Relaxed structures: amorphous SiO2/HfO2 with an oxide layer of 50% Ba and 50% Sm

Each slab has the added oxide between SiO2 below and HfO2 above. Learned potentials melted, quenched and relaxed it. DFT then relaxed only its middle, for up to 12 steps.

A slab (Ba4Hf24O106Si24Sm4), relaxed in r2SCAN:
162
Lattice="10.5 0 0 0 10.5 0 0 0 30" pbc="T T F"
O 6.974 1.133 5.36
O 4.211 0.313 5.541
O 8.792 3.213 5.55
O 1.548 0.157 5.584
O 9.504 0.503 5.55
Si 8.408 1.641 5.949
O 10.424 8.464 6.078
Si 5.689 0.572 6.211
O 9.564 5.928 6.198
Si 0.152 10.073 6.244
Si 2.854 0.858 6.256
O 3.076 2.492 6.331
Si 8.686 4.574 6.495
O 7.142 5.053 6.477
O 6.045 9.573 6.705
Si 9.586 7.378 6.975
O 4.683 4.481 7.094
O 8.088 7.968 7.074
O 5.433 1.809 7.247
Si 4.251 2.934 7.393
Si 5.97 5.375 7.54
O 8.391 1.663 7.583
O 5.741 6.997 7.62
Si 6.633 8.383 7.618
O 2.651 0.529 7.867
O 0.504 2.255 7.922
O 0.215 10.229 7.879
O 9.149 4.119 7.989
Si 9.465 2.589 8.385
Si 1.196 0.878 8.5
O 10.138 7.206 8.509
O 3.826 2.789 8.933
O 6.43 4.784 8.976
O 6.766 9.087 9.06
O 1.526 0.739 10.045
O 9.228 2.221 9.984
Si 10.145 7.594 10.063
O 0.906 8.584 10.348
Si 3.964 3.246 10.498
O 3.367 4.817 10.482
O 8.749 8.302 10.502
Si 7.395 9.158 10.511
Si 6.44 4.785 10.614
O 7.571 0.247 10.756
O 5.598 3.432 10.935
O 10.277 6.248 10.91
Si 1.054 10.043 11.011
Si 8.881 1.116 11.131
O 7.885 5.118 11.169
O 10.062 0.043 11.324
O 5.504 5.9 11.507
O 3.769 7.442 11.576
O 6.306 8.575 11.555
O 3.333 2.392 11.656
Si 3.663 5.802 11.713
Si 9.294 5.481 11.981
Si 5.316 7.511 12.212
O 1.971 10.049 12.328
O 9.933 4.177 12.509
O 8.667 1.464 12.717
O 3.172 5.356 13.142
O 8.986 6.633 13.134
O 8.723 9.243 13.362
Ba 4.867 1.567 13.591
Ba 1.274 3.104 13.556
O 0.622 8.252 13.701
Si 9.117 0.27 13.771
O 5.307 7.436 13.771
Si 1.404 9.695 13.828
Si 9.518 7.918 13.936
O 0.218 0.331 14.095
O 2.618 9.786 14.834
O 8.218 0.519 15.087
O 3.283 2.481 15.212
O 6.654 2.65 15.169
Sm 3.635 6.579 15.168
O 9.385 2.867 15.538
O 9.313 7.857 15.543
Si 8.032 2.033 15.734
O 1.29 4.523 15.947
O 2.002 7.54 16.422
O 4.605 8.336 16.476
O 4.182 4.899 16.59
Hf 2.687 3.419 16.772
Hf 2.984 9.355 16.9
O 8.052 4.869 17.02
Ba 7.076 9.263 17.028
Hf 9.987 4.126 17.081
Hf 0.094 7.809 17.111
Sm 6.164 3.798 17.194
O 7.729 1.686 17.316
O 0.859 9.823 17.275
O 0.913 2.554 17.521
O 3.301 0.821 17.681
O 10.306 5.993 17.825
Hf 1.146 0.878 18.489
O 9.228 8.344 18.473
Ba 4.04 6.507 18.849
O 2.791 8.729 18.832
O 3.145 3.324 18.92
O 9.35 3.436 18.976
O 6.159 5.078 19.023
Sm 8.06 6.311 19.009
O 6.307 7.869 18.985
O 6.04 2.454 19.211
O 9.918 0.739 19.425
Hf 8.091 1.659 19.401
Hf 4.18 1.498 19.534
O 7.462 10.341 19.895
O 2.288 0.643 20.151
O 4.759 10.301 20.288
O 1.017 5.171 20.467
Sm 9.621 9.254 20.581
Hf 6.213 8.887 20.679
Hf 2.604 4.015 20.842
Hf 6.122 4.067 20.756
Hf 9.89 4.074 20.844
Hf 2.833 9.233 20.765
O 8.049 5.074 20.871
O 4.35 5.048 20.956
O 1.087 8.29 21.14
O 7.977 2.531 21.193
O 4.402 7.949 21.225
O 7.933 7.901 21.221
O 4.344 2.537 21.254
O 0.931 2.746 21.285
O 2.699 3.854 22.903
O 6.21 3.852 22.906
O 9.707 3.854 22.906
O 2.703 9.102 22.898
O 6.211 9.102 22.9
O 9.706 9.103 22.899
O 2.701 1.325 23.098
O 6.207 1.325 23.096
O 9.703 1.326 23.101
O 2.705 6.574 23.099
O 6.203 6.573 23.095
O 9.702 6.573 23.099
Hf 0.953 2.441 23.39
Hf 4.454 2.439 23.382
Hf 7.955 2.443 23.388
Hf 0.953 7.688 23.381
Hf 4.455 7.689 23.383
Hf 7.954 7.69 23.381
Hf 2.702 5.102 24.49
Hf 6.204 5.105 24.489
Hf 9.703 5.103 24.492
Hf 2.703 10.35 24.485
Hf 6.206 10.354 24.485
Hf 9.703 10.35 24.486
O 0.952 0.996 24.916
O 4.454 0.998 24.908
O 7.953 1 24.915
O 0.955 3.807 24.866
O 4.45 3.808 24.854
O 7.958 3.808 24.865
O 0.952 6.25 24.913
O 4.455 6.25 24.916
O 7.95 6.252 24.913
O 0.956 9.053 24.855
O 4.455 9.057 24.854
O 7.957 9.057 24.856

A slab (Ba4Hf24O106Si24Sm4), relaxed in r2SCAN:
162
Lattice="10.5 0 0 0 10.5 0 0 0 30" pbc="T T F"
O 3.003 5.303 5.443
O 2.218 7.992 5.476
O 0.328 6.162 5.676
O 0.389 10.054 5.713
O 3.007 0.001 6.005
O 3.948 2.685 5.996
Si 1.937 6.441 5.981
O 8.006 0.011 6.134
O 5.602 4.932 6.223
O 9.13 8.247 6.202
Si 1.809 9.397 6.238
Si 4.059 4.326 6.288
O 8.254 5.712 6.44
Si 9.46 9.825 6.497
Si 9.542 6.713 6.554
Si 3.913 1.186 6.715
O 5.473 0.71 6.871
Si 6.841 5.403 7.22
Si 6.946 0.243 7.377
O 2.064 6.485 7.606
O 3.537 4.511 7.769
O 1.465 8.93 7.801
O 6.519 6.773 8.043
O 9.767 10.467 7.987
O 10.076 6.903 8.08
O 3.166 1.264 8.161
O 6.835 9.361 8.247
O 7.665 1.368 8.328
O 7.048 4.171 8.275
Si 1.074 7.456 8.441
Si 9.141 1.09 9.003
Si 6.793 7.977 9.102
O 10.055 2.446 9.239
Si 3.364 4.423 9.391
Si 2.94 0.444 9.501
O 3.535 9.447 9.588
O 1.366 0.675 9.664
O 2.044 3.431 9.763
Si 6.446 3.673 9.802
O 4.835 4.011 9.883
O 8.269 8.039 9.864
Si 0.976 2.234 10.021
O 0.704 7.624 10.019
O 6.23 2.028 10.186
O 3.118 5.803 10.232
O 5.614 7.849 10.207
O 8.87 0.709 10.57
O 3.643 1.346 10.633
Si 9.713 7.934 10.8
Si 4.466 8.85 10.785
O 7.311 4.36 10.937
Si 5.173 1.278 11.132
O 5.352 10.123 11.362
O 10.213 9.371 11.487
O 0.536 1.875 11.574
Si 10.004 0.46 11.73
Si 3.008 6.285 11.824
O 3.564 7.922 11.762
O 9.269 6.868 11.876
Ba 9.808 4.522 12.408
O 1.609 5.783 12.403
Ba 6.602 6.309 12.533
O 5.214 1.947 12.584
O 4.02 5.713 12.98
O 9.747 0.734 13.284
O 3.041 0.467 13.551
Si 4.074 1.714 13.774
Ba 7.308 0.462 13.985
O 3.105 2.979 13.965
O 6.752 8.483 14.196
Sm 1.175 1.464 14.399
Hf 2.466 5.031 14.42
O 0.738 3.858 14.541
O 8.209 4.04 14.838
O 1.784 6.992 14.921
O 5.043 1.275 14.959
Ba 3.713 8.836 14.974
O 9.123 7.54 15.202
O 6.79 6.265 15.389
Si 7.51 7.775 15.443
O 1.134 9.657 15.826
Si 7.217 4.762 15.904
O 3.343 4.981 16.113
Hf 0.361 7.68 16.106
O 7.704 0.913 16.442
Sm 10.046 3.744 16.438
O 5.932 3.99 16.46
O 0.731 1.728 16.577
O 7.291 8.573 16.826
Sm 5.656 1.765 17.009
O 0.516 5.773 17.013
O 4.552 10.171 17.098
O 8.2 4.951 17.2
Hf 0.857 0 17.684
O 9.958 8.994 17.716
Hf 8.063 10.107 17.93
Sm 4.321 5.019 18.068
O 2.372 8.974 18.095
Si 3.68 9.907 18.385
O 2.774 0.795 18.718
O 9.656 0.886 18.669
O 2.66 6.531 18.709
O 6.557 0.72 18.817
O 6.271 6.257 18.811
O 4.911 2.992 18.989
O 10.034 3.897 18.989
Hf 0.987 5.427 18.966
O 9.669 6.552 19.047
O 2.376 3.932 19.212
Hf 8.075 5.303 19.161
O 4.405 9.069 19.618
O 7.851 8.918 19.731
O 7.683 3.528 19.966
Hf 2.812 2.258 20.157
Hf 9.571 2.252 20.16
Hf 6.122 7.697 20.222
Hf 2.605 7.866 20.178
O 0.887 9.041 20.234
Hf 6.236 2.055 20.252
Hf 9.668 8.097 20.273
O 0.956 1.661 20.692
O 1.032 6.485 20.75
O 7.843 6.575 20.808
O 4.413 6.738 20.777
O 8.026 1.181 20.862
O 4.442 1.279 20.852
O 2.692 2.524 22.406
O 6.189 2.524 22.402
O 9.69 2.526 22.403
O 2.692 7.771 22.39
O 6.196 7.775 22.389
O 9.699 7.772 22.387
O 2.696 5.242 22.589
O 6.194 5.245 22.581
O 9.694 5.244 22.587
O 2.694 10.496 22.594
O 6.192 10.498 22.597
O 9.695 10.498 22.591
Hf 0.944 1.113 22.885
Hf 4.443 1.113 22.89
Hf 7.944 1.113 22.886
Hf 0.946 6.359 22.869
Hf 4.444 6.361 22.868
Hf 7.944 6.362 22.867
Hf 2.694 3.777 23.988
Hf 6.193 3.78 23.983
Hf 9.692 3.778 23.985
Hf 2.693 9.02 23.977
Hf 6.194 9.022 23.979
Hf 9.696 9.021 23.975
O 0.944 7.723 24.345
O 4.447 7.728 24.341
O 7.947 7.729 24.341
O 0.94 2.479 24.36
O 4.445 2.482 24.363
O 7.942 2.484 24.359
O 0.944 4.922 24.403
O 4.445 4.926 24.403
O 7.941 4.928 24.401
O 0.944 10.165 24.407
O 4.441 10.169 24.412
O 7.947 10.17 24.407

A slab (Ba4Hf24O106Si24Sm4), relaxed in r2SCAN:
162
Lattice="10.5 0 0 0 10.5 0 0 0 29" pbc="T T F"
O 5.545 3.432 5.026
O 0.218 3.483 5.021
O 7.656 1.917 5.095
O 2.867 2.865 5.059
O 0.972 0.906 5.158
O 0.403 8.743 5.215
O 8.999 10.304 5.214
O 10.279 6.094 5.332
O 8.203 4.44 5.431
Si 1.363 2.436 5.548
Si 7.058 3.302 5.643
O 2.228 7.192 5.744
Si 0.024 10.211 5.736
Si 9.795 4.607 5.782
Si 4.264 2.882 5.906
Si 7.805 0.562 5.96
Si 0.621 7.326 5.955
O 6.435 10.212 5.955
O 4.045 9.175 6.205
O 4.459 1.349 6.434
Si 5.028 10.358 6.738
Si 3.308 7.849 6.753
O 4.31 6.599 7.043
O 1.403 2.57 7.17
O 6.815 3.069 7.214
O 4.238 3.925 7.163
O 10.083 4.404 7.393
O 0.079 10.281 7.373
O 8.265 0.832 7.505
O 0.199 7.421 7.539
O 2.075 5.135 7.575
Si 3.682 5.298 7.797
Si 1.043 3.939 7.969
O 2.537 8.238 8.142
O 6.082 5.254 8.308
O 5.268 10.115 8.317
Si 9.358 0.05 8.426
Si 6.557 3.717 8.661
Si 1.03 8.289 8.715
O 7.603 7.185 8.852
O 9.123 9.068 8.958
O 5.311 2.845 9.236
Si 6.207 6.538 9.275
O 5.048 7.672 9.268
O 1.221 9.781 9.422
O 0.983 3.583 9.544
O 3.816 5.083 9.48
Si 5.278 9.264 9.722
O 9.718 0.878 9.754
Si 8.077 8.304 9.907
O 7.5 3.939 9.985
O 0.801 7.426 10.082
Si 4.381 3.692 10.245
O 6.851 9.291 10.27
Si 0.454 0.133 10.559
O 3.178 2.787 10.706
O 6.297 6.15 10.841
Si 1.572 2.897 10.902
O 4.292 9.527 10.924
O 1.248 1.343 11.197
O 8.868 7.669 11.156
Si 6.857 4.675 11.374
Si 10.452 7.9 11.442
O 5.324 3.989 11.532
Ba 3.305 7.163 11.628
O 0.082 9.525 11.675
O 1.214 3.743 12.193
O 0.731 7.076 12.536
O 7.689 4.809 12.667
Ba 5.145 1.216 12.98
O 3.168 3.033 13.835
Si 1.578 3.501 13.813
O 7.121 2.302 14.192
O 1.423 4.963 14.466
Hf 0.096 6.693 14.498
O 9.221 8.139 14.512
O 0.64 2.44 14.577
O 6.07 10.221 14.755
Sm 7.314 4.528 14.953
O 4.967 4.632 15.035
Si 4.002 3.379 15.287
O 9.513 5.299 15.419
O 1.363 7.684 15.484
O 4.854 2.04 15.608
Sm 7.282 8.527 15.556
Hf 6.784 1.32 15.836
Ba 0.266 9.978 15.88
O 2.761 3.442 16.368
Sm 0.12 3.72 16.408
O 7.275 6.379 16.436
O 8.232 10.386 16.394
O 8.141 3.069 16.56
Ba 2.748 6.762 17.467
O 6.896 8.556 17.923
O 6.789 1.391 18.061
O 3.962 8.867 18.102
O 1.276 9.141 18.093
O 4.295 4.671 18.192
Hf 8.049 6.74 18.216
O 9.33 8.373 18.233
O 4.11 1.399 18.326
O 9.097 4.875 18.341
O 9.396 1.369 18.355
Hf 3.004 3.144 18.387
O 1.244 4.229 18.502
Hf 8.048 10.145 18.519
O 1.578 1.57 18.582
Hf 8.146 2.976 18.593
Hf 2.802 10.298 18.83
O 6.594 6.277 19.428
O 1.216 6.701 19.618
Sm 5.393 8.362 19.71
Hf 5.467 1.409 19.833
O 6.575 3.256 19.821
Hf 0.249 8.44 19.765
Hf 5.194 4.944 19.92
Hf 0.005 5.132 19.887
Hf 0.148 1.218 19.954
O 6.691 10.312 19.998
O 9.563 3.118 20.281
O 3.932 3.151 20.329
O 9.249 6.71 20.3
O 9.334 10.131 20.25
O 4.078 6.551 20.378
O 1.397 10.127 20.369
O 4.089 10.307 20.397
O 5.237 1.417 22.009
O 10.488 1.417 22.011
O 5.239 4.919 22.012
O 10.489 4.918 22.012
O 5.239 8.417 22.012
O 10.489 8.417 22.011
O 2.71 1.415 22.206
O 7.961 1.415 22.205
O 2.71 4.914 22.206
O 7.961 4.914 22.207
O 2.711 8.413 22.207
O 7.96 8.414 22.207
Hf 3.824 3.164 22.494
Hf 9.076 3.164 22.495
Hf 3.825 6.664 22.496
Hf 9.075 6.665 22.495
Hf 3.824 10.164 22.494
Hf 9.074 10.165 22.494
Hf 1.238 1.413 23.595
Hf 6.488 1.413 23.595
Hf 1.238 4.913 23.597
Hf 6.489 4.913 23.596
Hf 1.239 8.411 23.596
Hf 6.488 8.412 23.595
O 2.384 3.163 24.02
O 5.193 3.167 23.967
O 7.634 3.163 24.019
O 10.442 3.167 23.969
O 2.383 6.66 24.019
O 5.192 6.667 23.97
O 7.633 6.662 24.018
O 10.442 6.668 23.971
O 2.384 10.162 24.017
O 5.192 10.168 23.967
O 7.634 10.162 24.017
O 10.443 10.166 23.968

A slab (Ba4Hf24O106Si24Sm4), relaxed in r2SCAN:
162
Lattice="10.5 0 0 0 10.5 0 0 0 29" pbc="T T F"
O 1.528 5.65 5.02
O 10.086 7.745 5.12
O 2.357 2.89 5.222
O 7.409 8.107 5.208
O 4.692 8.739 5.161
O 2.846 0.21 5.269
O 0.362 1.265 5.295
O 3.949 4.829 5.645
O 2.122 8.178 5.64
Si 0.961 7.053 5.702
O 8.904 10.155 5.689
Si 1.901 1.433 5.783
Si 2.369 4.428 5.775
Si 8.849 8.543 5.841
O 8.444 2.309 5.921
O 6.804 4.389 5.934
Si 3.306 9.261 5.867
Si 5.981 8.136 5.971
Si 9.491 1.085 6.141
Si 5.364 5.053 6.415
O 5.612 6.641 6.455
Si 8.04 3.655 6.744
O 9.398 4.539 6.996
O 1.598 4.3 7.231
O 0.579 6.617 7.219
O 6.166 9.104 7.279
O 1.927 1.31 7.416
O 8.875 8.168 7.415
O 3.611 9.394 7.467
O 9.86 1.13 7.728
Si 0.256 5.11 7.734
O 5.057 4.369 7.846
O 7.438 3.297 8.221
Si 4.966 9.235 8.358
Si 0.757 1.27 8.533
Si 6.106 3.846 8.98
O 4.562 7.827 9.022
Si 8.913 8.235 9.089
O 0.446 5.213 9.346
O 1.063 10.431 9.421
O 0.383 2.48 9.507
O 5.338 10.284 9.498
O 7.558 7.454 9.641
O 10.31 7.588 9.618
O 5.303 2.75 9.902
O 9.098 9.659 9.924
O 6.792 4.936 9.952
Si 0.796 6.509 10.291
O 2.538 2.553 10.356
O 2.412 6.922 10.371
Si 3.939 7.485 10.459
Si 6.733 6.415 10.62
Si 0.051 10.063 10.662
Si 4.041 2.417 10.897
O 5.12 6.504 10.946
Si 0.974 2.362 11.086
Si 5.178 10.162 11.128
O 10.422 1.035 11.442
O 4.079 8.876 11.39
O 4.158 0.894 11.513
O 0.079 3.601 11.713
O 0.355 6.176 11.82
O 0.739 9.145 11.769
O 6.503 10.287 11.94
Ba 7.929 1.977 12.067
O 7.426 6.457 12.072
O 4.175 3.399 12.184
O 1.852 2.101 12.679
Si 0.441 4.827 12.702
O 2.053 4.681 13.126
Sm 2.404 9.792 13.095
Si 2.906 3.244 13.201
O 7.088 4.21 13.392
Si 6.751 5.818 13.432
O 5.269 6.317 13.678
O 10.069 4.701 14.034
O 2.586 8.085 14.447
O 8.677 2.27 14.733
O 3.41 3.104 14.692
Sm 3.374 6.049 14.776
O 7.656 6.226 14.773
O 2.295 0.44 15.063
Hf 8.335 4.303 15.082
O 6 0.394 15.523
Ba 0.759 2.594 15.732
Sm 4.072 1.362 16.086
Hf 7.54 1.364 16.125
O 1.904 4.963 16.216
Ba 6.554 8.138 16.177
O 6.76 3.422 16.317
O 8.729 10.251 16.445
O 4.887 6.035 16.504
Ba 1.501 9.106 16.646
O 9.306 4.311 16.874
O 4.198 3.003 17.605
Hf 5.535 4.533 17.567
O 3.482 0.04 17.903
O 0.052 1.185 18.115
Hf 1.992 5.267 18.071
O 7.479 1.305 18.17
O 2.432 7.253 18.249
O 7.197 5.982 18.313
Hf 8.981 10.27 18.436
O 0.158 6.074 18.526
Hf 8.973 5.038 18.664
O 7.594 8.84 18.73
O 10.4 8.932 18.792
O 3.886 5.171 18.924
O 1.536 3.514 19.111
O 6.117 3.628 19.44
O 5.045 8.586 19.578
O 9.047 3.359 19.737
Hf 0.347 2.073 19.812
Hf 3.746 10.155 19.753
Hf 7.242 2.146 19.944
Sm 3.795 3.048 19.87
Hf 3.747 7.048 19.892
Hf 7.088 7.361 19.9
Hf 0.648 7.551 19.925
O 2.364 8.745 20.25
O 9.023 0.823 20.37
O 5.382 1.022 20.366
O 2.16 1.099 20.382
O 8.943 6.498 20.355
O 1.998 6.067 20.519
O 5.545 6.226 20.524
O 0.277 2.191 22.07
O 3.778 2.19 22.072
O 7.28 2.193 22.071
O 0.28 7.439 22.069
O 3.779 7.44 22.067
O 7.279 7.442 22.069
O 0.283 4.914 22.266
O 3.781 4.913 22.266
O 7.281 4.915 22.265
O 0.285 10.165 22.267
O 3.781 10.163 22.267
O 7.281 10.165 22.266
Hf 2.034 0.779 22.557
Hf 5.531 0.779 22.556
Hf 9.033 0.778 22.554
Hf 2.032 6.028 22.553
Hf 5.531 6.029 22.553
Hf 9.032 6.029 22.552
Hf 0.282 3.442 23.654
Hf 3.781 3.443 23.656
Hf 7.282 3.443 23.654
Hf 0.282 8.692 23.654
Hf 3.781 8.691 23.654
Hf 7.28 8.693 23.653
O 9.032 2.146 24.026
O 2.029 2.151 24.026
O 5.531 2.15 24.026
O 2.033 7.4 24.023
O 5.53 7.399 24.024
O 9.03 7.397 24.024
O 2.032 4.591 24.083
O 5.532 4.591 24.081
O 9.032 4.588 24.077
O 2.032 9.84 24.085
O 5.531 9.84 24.082
O 9.032 9.837 24.077

A slab (Ba4Hf24O106Si24Sm4), relaxed in r2SCAN:
162
Lattice="10.5 0 0 0 10.5 0 0 0 29" pbc="T T F"
O 2.196 9.582 5.092
O 3.457 1.497 5.231
O 4.907 9.695 5.251
O 2.229 6.995 5.377
O 3.56 4.339 5.474
O 10.252 8.343 5.608
Si 3.481 10.419 5.662
Si 1.383 8.343 5.811
O 7.583 8.795 5.862
Si 2.72 5.62 6.141
Si 3.714 2.834 6.161
Si 6.082 9.27 6.327
O 9.355 0.16 6.447
O 10.402 2.577 6.372
O 1.267 4.969 6.462
Si 9.071 9.065 6.518
O 5.261 2.635 6.682
O 6.335 0.138 7.143
Si 0.986 3.529 7.136
Si 9.438 1.567 7.228
O 5.471 8.047 7.191
O 2.467 2.821 7.258
O 3.37 10.364 7.303
O 7.912 2.169 7.381
O 3.667 6.087 7.388
O 1.453 8.596 7.417
Si 6.341 1.71 7.498
O 9.073 8.654 8.107
Si 4.519 7.212 8.2
Si 2.511 9.425 8.321
O 0.241 3.894 8.509
O 10.253 1.353 8.622
O 9.43 6.233 8.848
O 3.45 8.221 8.911
O 5.71 1.771 9.013
Si 9.672 4.698 9.434
O 5.26 6.481 9.438
Si 9.483 7.714 9.395
O 1.662 10.253 9.419
O 8.33 3.905 9.611
Si 0.391 0.645 9.869
O 6.997 10.48 10.3
Si 5.681 0.901 10.353
O 0.332 7.966 10.368
O 8.275 8.128 10.424
O 9.621 10.404 10.568
O 4.381 10.473 10.631
O 0.957 1.71 10.942
O 10.389 4.843 10.915
Si 8.219 9.659 10.893
Si 4.933 6.034 10.99
O 5.552 4.478 11.191
O 3.298 2.92 11.284
O 3.367 5.856 11.334
O 5.768 1.943 11.629
O 2.548 8.85 11.641
Si 1.039 8.302 11.816
Si 4.793 3.243 11.867
Ba 8.413 3.313 11.934
Si 2.107 2.027 12.024
Si 3.694 9.929 12.03
O 5.682 6.963 12.053
Sm 1.585 5.009 12.195
O 8.069 9.644 12.529
O 2.807 0.701 12.632
O 0.197 9.378 12.773
O 1.072 7.071 12.858
O 1.615 2.926 13.236
O 4.726 9.584 13.184
O 9.413 1.306 13.283
Si 9.427 10.241 13.356
O 4.615 3.425 13.511
Sm 6.437 8.124 13.685
O 7.216 3.494 14.237
O 8.332 6.99 14.289
Si 5.727 3.846 14.681
Sm 10.419 7.738 14.844
O 9.195 9.725 14.866
O 5.66 5.414 15.051
O 0.708 5.482 15.068
Ba 3.062 1.51 15.202
Ba 3.388 6.454 15.432
Ba 7.912 1.401 15.507
O 5.652 8.105 15.917
O 5.307 2.951 15.999
Sm 7.751 5.853 16.008
O 1.796 8.413 16.051
O 1.607 3.32 16.247
Si 0.358 4.386 16.191
O 9.271 3.883 16.263
O 9.614 7.183 16.919
O 0.428 4.847 17.831
O 3.698 7.335 17.822
Hf 5.463 8.473 17.845
O 7.248 9.835 17.82
O 3.735 9.905 17.788
O 3.615 2.074 17.889
O 7.243 2.089 17.906
O 3.686 4.621 17.947
O 7.173 7.239 17.887
O 7.143 4.58 17.997
Hf 2.073 8.697 17.96
O 0.137 9.667 18.024
O 0.126 2.166 18.069
Hf 5.382 3.249 18.148
Hf 8.85 8.528 18.189
Hf 1.986 3.238 18.332
Hf 8.879 3.224 18.362
O 1.727 7.109 19.287
Hf 3.709 0.632 19.445
Hf 3.667 5.985 19.419
Hf 0.172 0.636 19.48
Hf 7.146 0.614 19.45
Hf 0.167 5.931 19.544
Hf 7.083 5.958 19.506
O 5.43 1.831 19.612
O 5.398 7.078 19.593
O 9.007 7.072 19.64
O 1.942 1.778 19.748
O 8.883 1.757 19.78
O 5.448 9.795 19.841
O 5.407 4.548 19.892
O 8.995 4.522 19.901
O 1.911 4.578 19.947
O 2.001 9.792 19.864
O 8.88 9.761 19.93
O 0.182 0.426 21.57
O 3.679 0.425 21.57
O 7.181 0.426 21.572
O 0.183 5.678 21.588
O 3.682 5.677 21.589
O 7.184 5.679 21.588
O 0.184 3.155 21.779
O 3.687 3.152 21.778
O 7.186 3.155 21.78
O 0.183 8.4 21.771
O 3.684 8.4 21.773
O 7.183 8.4 21.772
Hf 1.936 4.269 22.075
Hf 5.435 4.269 22.075
Hf 8.934 4.271 22.074
Hf 1.933 9.518 22.055
Hf 5.434 9.517 22.054
Hf 8.934 9.516 22.055
Hf 0.184 1.68 23.158
Hf 3.685 1.679 23.158
Hf 7.185 1.68 23.159
Hf 0.183 6.936 23.168
Hf 3.683 6.937 23.169
Hf 7.183 6.937 23.169
O 1.935 0.392 23.523
O 5.432 0.391 23.521
O 8.937 0.389 23.523
O 1.931 5.645 23.543
O 5.433 5.645 23.543
O 8.932 5.645 23.544
O 1.935 2.83 23.594
O 5.437 2.829 23.597
O 8.935 2.829 23.596
O 1.932 8.086 23.588
O 5.433 8.087 23.59
O 8.933 8.086 23.59

A slab (Ba4Hf24O106Si24Sm4), relaxed in r2SCAN:
162
Lattice="10.5 0 0 0 10.5 0 0 0 30" pbc="T T F"
O 2.8 1.732 5.421
O 3.78 4.45 5.515
O 2.109 9.531 5.654
O 5.702 6.305 5.77
O 2.849 6.98 5.846
Si 3.501 2.99 6.204
Si 4.111 5.93 6.165
O 8.087 7.658 6.24
Si 2.239 0.499 6.352
Si 1.842 8.138 6.495
O 8.111 5.045 6.642
Si 7.133 6.383 6.642
O 0.204 7.961 6.552
O 4.866 2.257 6.694
O 0.777 1.049 6.779
O 9.102 10.183 6.757
Si 9.228 8.556 7.009
O 8.94 2.442 7.067
Si 9.775 1.052 7.366
O 2.535 3.349 7.468
O 3.264 0.193 7.633
Si 8.142 3.76 7.667
O 4.159 5.885 7.789
O 6.579 3.515 7.945
O 2.259 8.384 8.064
Si 5.511 2.351 8.168
O 6.653 6.576 8.184
O 4.837 8.443 8.198
Si 3.508 9.333 8.527
Si 5.133 6.892 8.632
O 8.918 8.432 8.6
O 6.283 1.079 8.814
O 9.939 0.973 8.986
Si 2.794 3.078 9.037
O 4.367 2.756 9.237
O 8.663 4.085 9.178
O 2.386 4.412 9.848
O 1.992 1.952 9.882
O 0.102 5.774 10.1
Si 8.361 8.554 10.106
O 6.994 9.421 10.091
O 3.324 9.72 10.086
O 5.162 6.638 10.194
Si 6.688 0.521 10.33
Si 9.494 4.607 10.422
Si 9.551 0.489 10.472
O 2.639 6.833 10.591
Si 1.626 5.599 10.661
O 8.146 1.21 10.768
O 10.384 3.339 10.841
O 9.51 9.439 10.803
O 8.261 7.268 11.049
Si 1.012 2.275 11.121
Si 4.082 6.835 11.368
O 0.225 0.936 11.496
O 5.749 0.889 11.51
O 8.498 4.873 11.674
Si 3.053 9.498 11.719
O 4.198 8.294 12.04
O 1.551 5.21 12.211
O 1.635 9.009 12.268
O 4.371 5.636 12.397
Si 8.21 6.344 12.38
Ba 4.375 2.623 12.467
O 1.687 2.628 12.555
O 3.373 0.244 12.709
O 6.749 6.519 13.022
Si 1.51 4.099 13.376
O 9.326 6.476 13.546
Si 5.541 5.552 13.621
Ba 8.189 2.684 13.745
O 6.038 4.05 13.681
Sm 1.126 0.223 13.751
O 10.486 4.109 13.91
O 9.585 0.666 14.293
O 2.697 4.099 14.386
Ba 4.599 8.891 14.595
Si 10.002 5.514 14.725
O 4.884 6.253 14.889
O 0.83 6.126 15.356
O 8.886 4.892 15.691
O 1.579 0.828 15.912
Sm 3.057 5.554 16.121
O 4.188 2.643 16.315
O 7.936 2.306 16.39
O 2.992 7.94 16.36
Sm 9.416 0.589 16.513
O 8.806 8.852 16.57
O 5.595 8.781 16.797
Hf 2.577 2.037 17.222
Ba 0.533 7.832 17.357
Hf 8.951 3.874 17.496
Sm 5.927 2.149 17.642
O 10.396 2.377 17.644
Hf 7.295 8.624 17.748
O 2.48 4.123 17.848
O 3.87 0.716 18.145
O 10.071 5.452 18.136
Hf 4.03 8.286 18.054
O 7.123 0.127 18.189
O 7.158 4.075 18.33
O 3.759 6.354 18.41
O 7.015 6.76 18.456
O 10.216 10.389 18.686
O 2.587 9.076 19.144
O 1.982 1.999 19.327
O 4.746 3.468 19.457
O 5.536 8.711 19.548
Hf 10.496 1.736 19.606
Hf 3.277 4.81 19.565
O 9.462 3.458 19.76
O 6.793 2.025 19.939
O 10.438 7.479 19.887
O 8.023 8.726 19.945
Hf 3.052 0.303 19.975
Hf 10.133 5.446 20.08
Hf 6.769 0.039 20.184
Hf 6.56 3.917 20.232
Hf 6.632 7.145 20.284
Hf 9.997 9.302 20.378
O 1.563 5.291 20.637
O 5.188 5.691 20.719
O 1.117 0.249 20.834
O 4.859 0.44 20.837
O 8.711 0.492 20.83
O 8.146 5.694 20.781
O 3.17 4.264 22.44
O 6.67 4.263 22.442
O 10.169 4.264 22.444
O 3.17 9.512 22.441
O 6.669 9.513 22.442
O 10.168 9.514 22.44
O 3.17 1.54 22.637
O 6.67 1.54 22.638
O 10.169 1.541 22.638
O 3.17 6.79 22.638
O 6.671 6.79 22.638
O 10.171 6.792 22.634
Hf 1.419 0.428 22.923
Hf 4.92 0.427 22.925
Hf 8.419 0.429 22.925
Hf 1.419 5.678 22.926
Hf 4.92 5.678 22.926
Hf 8.42 5.677 22.925
Hf 3.17 3.013 24.024
Hf 6.67 3.015 24.026
Hf 10.17 3.013 24.026
Hf 3.17 8.264 24.025
Hf 6.671 8.262 24.025
Hf 10.17 8.263 24.024
O 1.419 1.867 24.448
O 4.92 1.867 24.45
O 1.423 4.308 24.398
O 4.916 4.308 24.399
O 8.417 4.309 24.4
O 1.418 9.558 24.396
O 4.919 9.558 24.398
O 8.418 9.558 24.398
O 8.42 1.869 24.45
O 1.419 7.117 24.45
O 4.921 7.117 24.45
O 8.422 7.117 24.45
